Relaxed structures from a DFT study of interstitial Ti inside the layer in free-standing monolayer 1T-HfS2

They can include metastable forms and reference structures, such as a clean host or a free molecule. Learned potentials proposed many of the starting structures, and made any amorphous part.

A slab (Hf36S72Ti, charge -1, net moment 1 μB), relaxed in r2SCAN+rVV10:
109
Lattice="21.7999 0 0 -10.8999 18.8793 0 0 0 19" pbc="T T F"
S 2.176 1.332 7.615
S 10.827 16.361 7.635
S -7.234 16.766 7.835
S 5.587 1.13 7.942
S 12.712 13.484 7.939
S -5.441 13.58 7.975
S -1.796 13.626 8.043
S -3.578 16.805 7.98
S 9.133 1.081 8.09
S 3.614 4.23 8.119
S 7.292 4.221 8.115
S 1.791 7.329 8.134
S 5.458 7.345 8.138
S 14.529 10.434 8.086
S -3.635 10.451 8.087
S 0.006 10.472 8.099
S 3.636 10.487 8.123
S 7.266 10.479 8.136
S 10.89 10.455 8.112
S 1.835 13.642 8.1
S 9.042 13.633 8.115
S 5.447 13.664 8.135
S 0.035 16.805 8.092
S 12.745 1.072 8.181
S -0.115 4.145 8.225
S 10.927 4.2 8.174
S 14.562 4.179 8.248
S -1.827 7.31 8.161
S 9.095 7.335 8.155
S 12.726 7.317 8.17
S 16.343 7.309 8.176
S 3.657 16.81 8.166
S 7.253 16.908 8.23
Hf -10.492 18.671 8.224
S 16.399 1.055 8.312
S 18.184 4.155 8.309
S 20.094 0.988 8.617
Hf 3.747 0.049 9.203
Hf 12.732 15.618 9.198
Hf -5.439 15.728 9.33
Hf 7.3 0.008 9.472
Hf 1.744 3.032 9.535
Hf 5.447 3.175 9.495
Hf -1.811 9.443 9.547
Hf -3.625 12.585 9.463
Hf 0.006 12.583 9.515
Hf 10.877 12.574 9.494
Hf 14.545 12.557 9.466
Hf -1.81 15.728 9.465
Hf 9.136 15.836 9.534
Hf 10.903 0.001 9.565
Hf 9.084 3.154 9.58
Hf -3.641 6.318 9.637
Hf 0.024 6.303 9.615
Hf 3.614 6.261 9.567
Hf 7.259 6.303 9.576
Hf 10.895 6.297 9.616
Hf -5.448 9.438 9.558
Hf 1.828 9.438 9.563
Hf 5.448 9.438 9.575
Hf 9.071 9.441 9.575
Hf 12.712 9.436 9.574
Hf 3.64 12.578 9.563
Hf 7.281 12.613 9.565
Hf 1.817 15.728 9.552
Hf 5.451 15.71 9.613
Hf 3.609 18.877 9.643
Hf 12.715 3.153 9.653
Hf 16.347 3.15 9.748
Hf 14.528 6.294 9.651
Hf -1.817 3.257 9.864
Hf 7.175 18.833 9.872
S -9.281 17.948 10.344
Ti 21.377 0.273 10.681
S 3.631 1.959 10.844
S -7.296 14.748 10.769
S 11.02 14.756 10.839
S -5.516 17.824 10.774
S -5.448 11.579 10.934
S -3.675 14.709 10.855
S -1.848 17.808 10.939
S 7.238 2.067 10.953
S 10.871 2.078 11.035
S 1.843 5.216 10.988
S 5.449 5.205 10.995
S 9.069 5.237 11.035
S -3.632 8.445 11.028
S 0.004 8.416 11.012
S 3.628 8.394 11.004
S 7.267 8.392 11.021
S 10.901 8.41 11.031
S 14.537 8.43 11.03
S 1.802 11.546 10.982
S 5.445 11.54 11.005
S -1.832 11.565 10.952
S 9.117 11.558 10.992
S 12.73 11.58 10.95
S -0.031 14.684 10.954
S 3.616 14.668 11.013
S 7.305 14.672 10.987
S 1.775 17.804 11.035
S 14.492 2.081 11.125
S 12.704 5.254 11.079
S 16.345 5.293 11.123
S 18.141 2.116 11.228
S -1.813 5.378 11.153
S 5.343 17.76 11.156
S 0.055 2.444 11.385
S 8.842 17.619 11.363

A slab (Hf36S72Ti, charge -2), relaxed in r2SCAN+rVV10:
109
Lattice="21.7999 0 0 -10.8999 18.8793 0 0 0 19" pbc="T T F"
S 2.441 1.409 7.264
S 5.697 1.134 7.807
S 3.832 4.363 7.812
S -0.071 4.188 7.917
S -7.296 16.719 7.902
S 9.188 1.072 8.029
S 7.424 4.284 7.977
S -1.858 7.31 8.024
S 1.829 7.369 7.988
S 5.523 7.416 8.031
S -5.492 13.609 8.015
S -3.597 16.776 7.981
S 18.158 4.078 8.124
S 10.991 4.223 8.114
S 16.356 7.31 8.107
S 9.153 7.403 8.113
S 12.753 7.36 8.132
S -3.659 10.469 8.067
S -0.018 10.482 8.062
S 3.638 10.508 8.128
S 14.513 10.504 8.102
S -1.827 13.618 8.06
S 12.614 13.681 8.109
S 0.024 16.773 8.127
S 12.76 1.035 8.185
S 14.58 4.156 8.187
S 7.277 10.529 8.181
S 10.891 10.546 8.18
S 1.808 13.628 8.154
Hf 0.593 0.348 8.337
S 16.383 0.936 8.329
S 5.419 13.643 8.277
S 9.003 13.719 8.319
S 3.626 16.75 8.28
S 19.942 0.71 8.482
S 7.153 16.717 8.452
S 10.59 16.919 8.476
Hf 3.818 0.114 9.091
Hf 2.014 3.247 9.099
Hf 5.567 3.209 9.309
Hf 7.329 0.02 9.406
Hf 0.025 6.249 9.377
Hf 3.683 6.333 9.412
Hf -5.47 15.772 9.368
Hf 19.997 3.082 9.52
Hf 9.138 3.172 9.494
Hf 7.317 6.324 9.495
Hf 18.184 6.253 9.526
Hf -5.451 9.437 9.526
Hf -1.823 9.408 9.491
Hf 1.797 9.419 9.497
Hf -3.66 12.592 9.486
Hf -0.038 12.561 9.541
Hf 14.511 12.62 9.516
Hf -1.842 15.722 9.493
Hf 12.677 15.778 9.495
Hf 12.741 3.152 9.611
Hf 10.935 6.312 9.564
Hf 14.56 6.284 9.582
Hf 5.449 9.438 9.565
Hf 9.102 9.456 9.606
Hf 12.723 9.467 9.577
Hf 3.583 12.552 9.636
Hf 1.763 15.703 9.638
Hf 0 18.876 9.566
Hf 16.365 3.097 9.678
Hf 7.221 12.552 9.7
Hf 10.867 12.625 9.668
Hf 3.583 18.855 9.706
Hf 5.342 15.671 9.81
Hf 8.898 15.667 9.966
Hf 7.121 18.752 9.976
S 0.277 1.882 10.441
S -9.126 18.176 10.435
S 3.726 2.147 10.617
Ti 10.264 18.504 10.556
S 7.269 2.12 10.843
S 1.875 5.145 10.759
S 5.475 5.23 10.845
S -5.505 17.925 10.75
S -1.719 5.173 10.918
S -0.004 8.312 10.89
S 3.613 8.345 10.938
S -1.868 11.507 10.948
S -5.467 11.565 10.946
S -3.702 14.716 10.884
S -7.279 14.804 10.904
S -1.866 17.831 10.934
S 10.887 2.105 10.997
S 9.1 5.251 10.972
S 12.739 5.263 11.031
S 16.4 5.265 11.034
S -3.618 8.362 10.951
S 7.27 8.374 10.995
S 10.929 8.402 11.028
S 14.563 8.409 10.996
S 1.737 11.468 11
S 12.76 11.572 11.025
S -0.099 14.646 10.999
S 14.516 2.111 11.111
S 18.208 2.166 11.13
S 5.385 11.465 11.091
S 9.09 11.516 11.102
S 10.987 14.691 11.113
S 1.72 17.806 11.094
S 3.483 14.595 11.151
S 7.1 14.535 11.286
S 5.238 17.756 11.292
S 8.564 17.525 11.736

A slab (Hf36S72Ti, charge -2, net moment 2 μB), relaxed in r2SCAN+rVV10:
109
Lattice="21.7999 0 0 -10.8999 18.8793 0 0 0 19" pbc="T T F"
S 2.421 1.394 7.315
S 5.693 1.133 7.805
S 3.831 4.359 7.804
S -0.063 4.176 7.904
S -7.315 16.732 7.909
S 9.184 1.08 8.001
S 7.421 4.282 7.966
S -1.852 7.314 7.995
S 1.834 7.366 7.951
S 5.53 7.41 8.004
S -3.659 10.471 8.037
S -0.019 10.479 8.011
S -5.491 13.613 7.997
S -1.832 13.618 8.01
S -3.603 16.779 7.951
S 12.755 1.048 8.136
S 18.158 4.095 8.095
S 10.991 4.226 8.085
S 16.354 7.315 8.077
S 9.157 7.402 8.088
S 12.758 7.364 8.114
S 3.645 10.501 8.078
S 7.288 10.517 8.143
S 14.513 10.501 8.08
S 1.81 13.626 8.096
S 12.628 13.673 8.102
S 0.02 16.778 8.074
S 14.584 4.161 8.163
S 10.897 10.545 8.169
S 5.425 13.639 8.213
S 3.628 16.75 8.21
S 16.377 0.947 8.295
S 9.012 13.703 8.302
Hf 0.569 0.323 8.371
S 7.196 16.735 8.426
S 19.933 0.744 8.458
S 10.614 16.883 8.463
Hf 3.843 0.109 9.114
Hf 2.018 3.268 9.112
Hf 5.58 3.218 9.306
Hf 7.342 0.022 9.39
Hf 0.031 6.275 9.354
Hf 3.693 6.342 9.391
Hf -1.835 15.719 9.448
Hf -5.447 15.763 9.356
Hf 10.897 0 9.524
Hf -1.809 3.135 9.495
Hf 9.149 3.177 9.477
Hf -3.624 6.277 9.501
Hf 7.328 6.33 9.479
Hf -5.446 9.438 9.506
Hf -1.825 9.416 9.453
Hf 1.798 9.426 9.45
Hf 5.451 9.432 9.53
Hf -7.272 12.597 9.505
Hf -3.655 12.585 9.454
Hf -0.04 12.56 9.484
Hf -9.087 15.739 9.503
Hf 16.353 3.113 9.647
Hf 12.737 3.157 9.585
Hf 10.94 6.312 9.551
Hf 14.559 6.291 9.565
Hf 9.106 9.447 9.591
Hf 12.731 9.458 9.569
Hf 3.575 12.54 9.572
Hf 1.751 15.7 9.569
Hf 7.214 12.527 9.658
Hf 10.876 12.6 9.655
Hf 5.32 15.654 9.737
Hf 3.559 18.857 9.651
Hf 8.881 15.619 9.947
Hf 7.07 18.755 9.942
S 0.276 1.922 10.45
S -9.095 18.154 10.453
S 3.719 2.144 10.616
Ti 10.279 18.519 10.613
S 1.876 5.173 10.746
S -5.478 17.913 10.747
S 7.277 2.122 10.834
S 5.479 5.235 10.836
S -1.721 5.193 10.898
S 0 8.322 10.855
S -3.61 8.368 10.936
S 3.61 8.356 10.908
S -1.859 11.509 10.911
S -5.453 11.562 10.937
S -3.688 14.714 10.856
S -7.258 14.787 10.903
S -1.854 17.823 10.905
S 10.89 2.098 10.968
S 9.1 5.25 10.955
S 12.743 5.259 11.016
S 16.4 5.26 11.012
S 7.265 8.375 10.974
S 10.93 8.398 11.02
S 14.565 8.404 10.982
S 1.742 11.473 10.956
S 5.375 11.466 11.045
S 12.759 11.566 11.017
S -0.089 14.647 10.954
S 1.721 17.798 11.039
S 14.515 2.104 11.079
S 18.231 2.147 11.091
S 9.082 11.512 11.086
S 3.487 14.597 11.082
S 10.978 14.71 11.098
S 7.076 14.519 11.242
S 5.214 17.745 11.238
S 8.516 17.502 11.685

A slab (Hf36S72Ti, charge -2), relaxed in r2SCAN+rVV10:
109
Lattice="21.7999 0 0 -10.8999 18.8793 0 0 0 19" pbc="T T F"
S 2.168 1.33 7.618
S 10.828 16.357 7.629
S -7.235 16.766 7.837
S 5.584 1.128 7.942
S 12.713 13.485 7.939
S -5.44 13.581 7.971
S -1.798 13.626 8.041
S -3.58 16.803 7.973
S 9.133 1.081 8.083
S 3.615 4.233 8.112
S 7.291 4.222 8.112
S 1.79 7.33 8.134
S 5.458 7.346 8.132
S 14.531 10.433 8.078
S -3.635 10.451 8.087
S 0.004 10.472 8.093
S 3.635 10.488 8.122
S 7.266 10.48 8.131
S 10.889 10.456 8.109
S 1.834 13.642 8.095
S 9.041 13.632 8.109
S 5.446 13.665 8.133
S 0.033 16.805 8.09
S 12.744 1.073 8.178
S -0.114 4.148 8.225
S 10.928 4.2 8.165
S 14.561 4.18 8.244
S -1.828 7.31 8.158
S 9.095 7.336 8.153
S 12.727 7.317 8.164
S 16.343 7.309 8.175
S 3.656 16.81 8.159
S 7.251 16.907 8.228
Hf -10.493 18.661 8.236
S 16.397 1.054 8.304
S 18.185 4.154 8.301
S 20.093 0.987 8.612
Hf 3.748 0.047 9.206
Hf 12.735 15.615 9.203
Hf -5.438 15.727 9.335
Hf 7.301 0.006 9.47
Hf 1.748 3.039 9.534
Hf 5.449 3.174 9.497
Hf -1.813 9.444 9.549
Hf -3.626 12.585 9.463
Hf 0.004 12.584 9.515
Hf 10.878 12.574 9.494
Hf 14.546 12.555 9.465
Hf -1.811 15.728 9.465
Hf 9.137 15.836 9.532
Hf 10.903 0.001 9.563
Hf 9.086 3.153 9.576
Hf -3.642 6.319 9.639
Hf 0.021 6.304 9.614
Hf 3.615 6.263 9.566
Hf 7.261 6.303 9.575
Hf 10.897 6.296 9.613
Hf 14.529 6.294 9.649
Hf -5.448 9.439 9.559
Hf 1.826 9.44 9.562
Hf 5.449 9.439 9.573
Hf 9.073 9.441 9.574
Hf 12.713 9.436 9.572
Hf 3.638 12.579 9.562
Hf 7.282 12.615 9.565
Hf 1.815 15.728 9.551
Hf 5.45 15.71 9.612
Hf 3.606 18.876 9.642
Hf 12.715 3.152 9.651
Hf 16.346 3.151 9.743
Hf -1.821 3.256 9.861
Hf 7.171 18.833 9.866
S -9.274 17.943 10.356
Ti 21.374 0.264 10.681
S 3.633 1.961 10.844
S -7.295 14.745 10.78
S 11.018 14.753 10.84
S -5.515 17.825 10.782
S -5.446 11.578 10.935
S -3.674 14.708 10.857
S -1.847 17.807 10.939
S 7.239 2.067 10.957
S 10.871 2.077 11.033
S 1.846 5.219 10.994
S 5.451 5.205 10.994
S 9.069 5.236 11.037
S -3.632 8.444 11.036
S 0.006 8.415 11.013
S 3.628 8.395 11.008
S 7.268 8.391 11.02
S 10.902 8.41 11.035
S 14.537 8.429 11.03
S 1.802 11.546 10.982
S 5.445 11.54 11.008
S -1.833 11.566 10.958
S 9.119 11.557 10.992
S 12.73 11.579 10.953
S -0.031 14.684 10.96
S 3.617 14.667 11.013
S 7.304 14.671 10.994
S 1.775 17.804 11.038
S 14.492 2.081 11.129
S 12.704 5.254 11.078
S 16.345 5.291 11.126
S 18.141 2.115 11.227
S -1.812 5.375 11.153
S 5.343 17.761 11.155
S 0.057 2.438 11.382
S 8.837 17.616 11.367

A slab (Hf36S72Ti, net moment 2 μB), relaxed in r2SCAN+rVV10:
109
Lattice="21.7999 0 0 -10.8999 18.8793 0 0 0 19" pbc="T T F"
Ti 9.085 17.831 7.563
S 19.984 1.14 8.404
S 7.189 16.737 8.403
S 10.98 16.736 8.402
S 1.785 1.03 8.465
S 5.444 1.045 8.475
S 9.085 1.046 8.479
S 12.725 1.045 8.475
S 16.385 1.029 8.466
S -0.002 4.198 8.478
S 3.627 4.191 8.475
S 7.266 4.194 8.475
S 10.903 4.194 8.475
S 14.542 4.191 8.476
S 18.171 4.198 8.478
S -1.816 7.341 8.476
S 1.82 7.343 8.476
S 5.449 7.343 8.478
S 9.085 7.343 8.474
S 12.72 7.343 8.478
S 16.349 7.343 8.477
S -3.634 10.487 8.479
S 0.003 10.487 8.479
S 3.634 10.486 8.475
S 7.268 10.496 8.474
S 10.901 10.496 8.474
S 14.535 10.486 8.476
S -5.45 13.636 8.476
S -1.816 13.637 8.479
S 1.818 13.635 8.475
S 5.447 13.636 8.476
S 12.722 13.635 8.476
S 9.084 13.674 8.464
S -7.264 16.778 8.477
S -3.63 16.782 8.476
S -0.002 16.782 8.476
S 3.633 16.778 8.477
Hf 7.263 -0.001 9.915
Hf 10.906 -0.001 9.916
Hf 1.808 3.132 9.91
Hf 5.446 3.143 9.907
Hf 9.084 3.145 9.912
Hf 12.723 3.143 9.907
Hf 16.362 3.133 9.909
Hf -1.815 3.177 9.949
Hf 0.008 6.295 9.91
Hf 3.632 6.289 9.915
Hf 7.266 6.294 9.911
Hf 10.903 6.294 9.912
Hf 14.538 6.289 9.916
Hf 18.161 6.295 9.91
Hf -5.45 9.44 9.922
Hf -1.816 9.438 9.914
Hf 1.818 9.439 9.921
Hf 5.453 9.444 9.914
Hf 9.085 9.446 9.905
Hf 12.716 9.444 9.914
Hf -3.633 12.586 9.914
Hf 0.002 12.586 9.913
Hf 3.636 12.579 9.908
Hf 7.275 12.602 9.907
Hf 10.896 12.602 9.907
Hf 14.533 12.581 9.909
Hf -9.058 15.719 9.945
Hf -5.446 15.736 9.91
Hf -1.817 15.733 9.922
Hf 1.812 15.737 9.908
Hf 5.423 15.716 9.947
Hf 9.085 15.778 9.941
Hf -7.282 18.876 9.909
Hf 3.651 18.877 9.908
Hf 7.307 18.856 9.943
Hf 10.862 18.856 9.942
S 3.624 2.092 11.343
S 7.264 2.099 11.347
S 10.905 2.098 11.347
S 14.545 2.091 11.343
S 18.177 2.089 11.35
S 1.814 5.237 11.349
S 5.45 5.24 11.347
S 9.084 5.244 11.346
S 12.719 5.24 11.347
S 16.355 5.236 11.35
S 7.271 8.394 11.346
S 10.898 8.394 11.346
S 5.456 11.544 11.347
S 9.084 11.549 11.341
S 12.712 11.544 11.348
S 7.27 14.695 11.348
S 10.898 14.695 11.349
S -9.093 17.827 11.35
S -5.457 17.831 11.349
S 1.826 17.83 11.349
S 5.463 17.826 11.349
S -0.007 2.089 11.351
S -1.815 5.247 11.363
S -3.631 8.389 11.352
S 0.001 8.389 11.352
S 3.637 8.39 11.351
S 14.532 8.39 11.352
S -5.451 11.539 11.352
S -1.815 11.537 11.35
S 1.819 11.539 11.351
S -7.264 14.683 11.362
S -3.635 14.684 11.352
S 0.004 14.684 11.351
S 3.632 14.682 11.361
S -1.816 17.833 11.352
S 9.085 17.83 11.437

A slab (Hf36S72Ti, net moment 2 μB), relaxed in HSE06:
109
Lattice="21.8967 0 0 -10.9484 18.9631 0 0 0 19" pbc="T T F"
Ti 9.126 17.91 7.557
S 20.071 1.157 8.391
S 7.21 16.806 8.391
S 11.039 16.804 8.39
S 1.79 1.033 8.456
S 5.468 1.048 8.467
S 12.781 1.048 8.47
S 16.457 1.034 8.459
S 9.125 1.05 8.473
S -0.005 4.219 8.476
S 3.641 4.211 8.467
S 7.299 4.214 8.467
S 10.951 4.213 8.468
S 14.607 4.211 8.47
S 18.253 4.219 8.477
S -1.824 7.375 8.476
S 1.826 7.377 8.473
S 5.472 7.377 8.473
S 9.125 7.377 8.468
S 12.777 7.377 8.474
S 16.422 7.377 8.475
S -3.65 10.535 8.48
S 0.002 10.535 8.479
S 3.649 10.533 8.473
S 7.299 10.545 8.469
S 10.951 10.544 8.469
S 14.6 10.533 8.474
S -5.473 13.696 8.476
S -1.824 13.697 8.48
S 1.825 13.696 8.477
S 5.468 13.699 8.477
S 9.124 13.736 8.458
S 12.781 13.698 8.476
S -7.297 16.849 8.475
S 3.649 16.849 8.478
S -3.646 16.855 8.473
S -0.002 16.856 8.474
Hf 7.293 0.001 9.907
Hf 10.955 0.002 9.908
Hf 1.811 3.14 9.896
Hf 16.438 3.141 9.898
Hf 5.468 3.157 9.892
Hf 9.124 3.159 9.9
Hf 12.781 3.157 9.895
Hf 0.008 6.322 9.904
Hf 3.648 6.315 9.906
Hf 7.298 6.322 9.9
Hf 10.951 6.322 9.901
Hf 14.601 6.316 9.908
Hf 18.241 6.321 9.905
Hf -5.475 9.481 9.918
Hf -1.825 9.48 9.911
Hf 1.827 9.48 9.916
Hf 5.479 9.486 9.907
Hf 9.125 9.49 9.894
Hf 12.771 9.487 9.908
Hf -3.65 12.642 9.911
Hf 0.001 12.642 9.911
Hf 3.653 12.634 9.904
Hf 14.595 12.637 9.904
Hf 7.31 12.664 9.897
Hf 10.94 12.664 9.896
Hf -9.101 15.792 9.95
Hf -5.47 15.809 9.904
Hf -1.825 15.804 9.917
Hf 1.819 15.809 9.905
Hf 9.125 15.878 9.912
Hf 7.364 18.926 9.914
Hf 10.883 18.924 9.912
Hf -7.323 18.96 9.895
Hf 3.674 18.961 9.898
Hf -1.822 3.186 9.951
Hf 5.45 15.788 9.952
S -0.008 2.09 11.332
S 3.639 2.1 11.326
S 7.294 2.11 11.332
S 10.954 2.11 11.333
S 14.61 2.1 11.329
S 18.259 2.09 11.332
S 1.823 5.257 11.334
S 5.475 5.262 11.332
S 9.124 5.268 11.332
S 12.774 5.262 11.334
S 16.426 5.257 11.337
S -3.648 8.426 11.344
S 0.001 8.426 11.343
S 3.654 8.426 11.339
S 7.304 8.431 11.333
S 10.944 8.432 11.334
S 14.595 8.426 11.341
S -5.476 11.59 11.344
S -1.824 11.589 11.344
S 1.828 11.59 11.344
S 5.483 11.596 11.335
S 9.124 11.603 11.327
S 12.766 11.597 11.336
S -3.651 14.751 11.344
S 0.003 14.75 11.344
S 7.31 14.767 11.331
S 10.94 14.767 11.331
S -9.141 17.91 11.332
S -5.484 17.913 11.334
S -1.824 17.914 11.34
S 1.836 17.913 11.336
S 5.495 17.909 11.332
S -1.823 5.272 11.353
S -7.294 14.748 11.352
S 3.646 14.746 11.353
S 9.124 17.91 11.443

A slab (Hf36S72Ti, charge +2), relaxed in HSE06:
109
Lattice="21.8967 0 0 -10.9484 18.9631 0 0 0 19" pbc="T T F"
S 2.145 1.376 7.681
S 10.83 16.419 7.68
S -7.358 16.891 7.918
S 5.589 1.157 8.012
S 12.742 13.545 8.01
S -5.507 13.659 8.017
S -1.834 13.701 8.039
S -3.634 16.904 8.018
S 9.159 1.098 8.146
S 3.697 4.293 8.138
S 1.832 7.38 8.118
S -3.677 10.505 8.096
S -0.009 10.529 8.082
S 3.667 10.525 8.11
S 14.578 10.483 8.146
S 9.079 13.615 8.136
S 1.826 13.707 8.082
S 5.473 13.687 8.118
S 0.012 16.895 8.096
S 3.659 16.887 8.149
S 12.801 1.084 8.21
S -0.069 4.178 8.227
S 7.345 4.242 8.181
S 10.989 4.216 8.245
S 12.792 7.339 8.244
S 16.411 7.335 8.21
S -1.846 7.351 8.15
S 5.523 7.38 8.164
S 9.158 7.355 8.221
S 7.318 10.491 8.164
S 10.948 10.481 8.18
S 7.296 16.935 8.226
Hf -10.474 18.69 8.213
S 16.493 1.049 8.328
S 14.649 4.185 8.3
S 18.287 4.156 8.328
S 20.292 0.927 8.644
Hf 3.772 0.092 9.267
Hf 12.754 15.651 9.266
Hf -5.478 15.805 9.355
Hf 7.339 0.01 9.52
Hf 1.887 3.278 9.537
Hf -1.833 9.508 9.531
Hf 1.822 9.512 9.526
Hf 3.622 12.63 9.526
Hf 14.609 12.603 9.519
Hf -3.655 12.65 9.465
Hf -0.015 12.651 9.487
Hf 9.053 15.69 9.535
Hf -1.834 15.804 9.465
Hf 1.798 15.798 9.531
Hf 10.95 0.001 9.589
Hf 5.531 3.218 9.579
Hf 9.151 3.168 9.644
Hf 7.326 6.335 9.646
Hf -3.661 6.355 9.642
Hf 0.018 6.398 9.561
Hf 3.684 6.382 9.578
Hf -5.474 9.48 9.588
Hf 5.474 9.482 9.589
Hf 9.125 9.452 9.646
Hf 12.781 9.455 9.643
Hf 7.264 12.582 9.577
Hf 10.927 12.564 9.578
Hf 5.417 15.749 9.56
Hf 3.614 18.957 9.642
Hf 12.784 3.16 9.705
Hf 10.964 6.312 9.69
Hf 14.604 6.312 9.705
Hf 16.43 3.157 9.78
Hf -1.804 3.301 9.847
Hf 7.189 18.875 9.846
S -9.434 18.089 10.384
Ti 21.375 0.301 10.759
S -7.354 14.826 10.804
S -5.568 17.919 10.805
S 3.627 2.025 10.872
S -1.847 11.626 10.93
S -3.716 14.788 10.858
S -0.043 14.75 10.93
S 11.009 14.81 10.87
S 7.276 2.078 11.009
S 1.862 5.313 10.985
S 5.467 5.267 11.039
S -3.629 8.475 11.024
S 0.002 8.468 10.982
S 3.628 8.464 11.005
S -5.466 11.634 10.959
S 1.792 11.608 10.953
S 5.433 11.59 11.004
S 9.121 11.596 11.038
S 12.787 11.624 11.008
S 3.616 14.728 10.981
S 7.279 14.694 10.983
S -1.859 17.881 10.96
S 1.795 17.869 11.024
S 10.936 2.07 11.078
S 14.592 2.062 11.139
S 9.119 5.256 11.093
S 12.784 5.262 11.134
S 16.459 5.295 11.14
S -1.782 5.395 11.127
S 7.283 8.438 11.064
S 10.957 8.438 11.093
S 14.624 8.458 11.077
S 5.385 17.809 11.126
S 18.31 2.071 11.199
S 0.135 2.437 11.32
S 8.906 17.627 11.319

A slab (Hf36S72Ti, charge +1, net moment 1 μB), relaxed in HSE06:
109
Lattice="21.8967 0 0 -10.9484 18.9631 0 0 0 19" pbc="T T F"
S 2.155 1.367 7.656
S 10.84 16.419 7.664
S -7.314 16.865 7.862
S 5.596 1.148 7.965
S 12.751 13.546 7.968
S -5.489 13.648 7.981
S -1.819 13.694 8.019
S -3.614 16.894 7.981
S 9.165 1.094 8.105
S 7.333 4.241 8.136
S 3.657 4.268 8.13
S -1.842 7.345 8.143
S 1.815 7.371 8.11
S 5.502 7.381 8.14
S -3.666 10.501 8.072
S -0.002 10.524 8.073
S 3.661 10.531 8.099
S 7.309 10.51 8.142
S 10.943 10.495 8.138
S 14.583 10.482 8.105
S 1.836 13.706 8.075
S 5.474 13.707 8.113
S 9.081 13.663 8.134
S 0.024 16.889 8.074
S 3.668 16.888 8.145
S 12.803 1.082 8.182
S -0.096 4.168 8.224
S 10.981 4.219 8.199
S 12.786 7.346 8.199
S 16.412 7.338 8.18
S 9.146 7.363 8.176
S 7.293 16.963 8.226
Hf -10.518 18.72 8.22
S 16.488 1.053 8.321
S 14.641 4.19 8.264
S 18.28 4.16 8.32
S 20.238 0.961 8.646
Hf 3.765 0.068 9.224
Hf 12.772 15.671 9.226
Hf -5.467 15.799 9.316
Hf -3.648 12.644 9.441
Hf -1.825 15.802 9.442
Hf 7.336 0.012 9.477
Hf 1.808 3.16 9.547
Hf 5.497 3.208 9.523
Hf -1.827 9.496 9.517
Hf 1.831 9.496 9.525
Hf -0.004 12.645 9.476
Hf 3.64 12.63 9.527
Hf 10.921 12.598 9.529
Hf 14.606 12.607 9.477
Hf 1.811 15.799 9.52
Hf 9.112 15.81 9.548
Hf 10.951 0.003 9.558
Hf 9.135 3.17 9.597
Hf -3.66 6.35 9.626
Hf 3.655 6.334 9.556
Hf 7.306 6.336 9.595
Hf 10.952 6.32 9.639
Hf 0.021 6.367 9.573
Hf -5.474 9.48 9.556
Hf 5.471 9.481 9.566
Hf 9.115 9.469 9.597
Hf 12.772 9.468 9.598
Hf 7.289 12.627 9.56
Hf 5.444 15.763 9.574
Hf 3.622 18.96 9.628
Hf 12.776 3.165 9.664
Hf 14.597 6.318 9.663
Hf 16.422 3.162 9.757
Hf -1.814 3.282 9.865
Hf 7.202 18.895 9.865
S -9.364 18.051 10.346
Ti 21.439 0.272 10.723
S 3.642 1.992 10.849
S -7.335 14.819 10.765
S -3.705 14.782 10.831
S -5.552 17.908 10.764
S -5.468 11.633 10.925
S -1.844 11.623 10.913
S 1.797 11.605 10.945
S -0.039 14.75 10.914
S 11.044 14.815 10.852
S -1.859 17.883 10.926
S 7.273 2.077 10.961
S 10.926 2.078 11.038
S 1.855 5.289 10.97
S 5.469 5.251 11.002
S 9.112 5.259 11.044
S 7.288 8.434 11.027
S 10.951 8.443 11.045
S -3.639 8.482 11.003
S 0 8.466 10.975
S 3.634 8.452 10.982
S 14.613 8.464 11.037
S 5.446 11.591 10.984
S 9.135 11.601 11.005
S 12.788 11.628 10.963
S 3.618 14.732 10.978
S 7.298 14.714 10.972
S 1.786 17.875 11.006
S 14.57 2.077 11.115
S 12.77 5.271 11.09
S 16.436 5.31 11.114
S -1.803 5.41 11.128
S 5.366 17.822 11.129
S 18.258 2.102 11.213
S 0.103 2.467 11.344
S 8.873 17.646 11.34
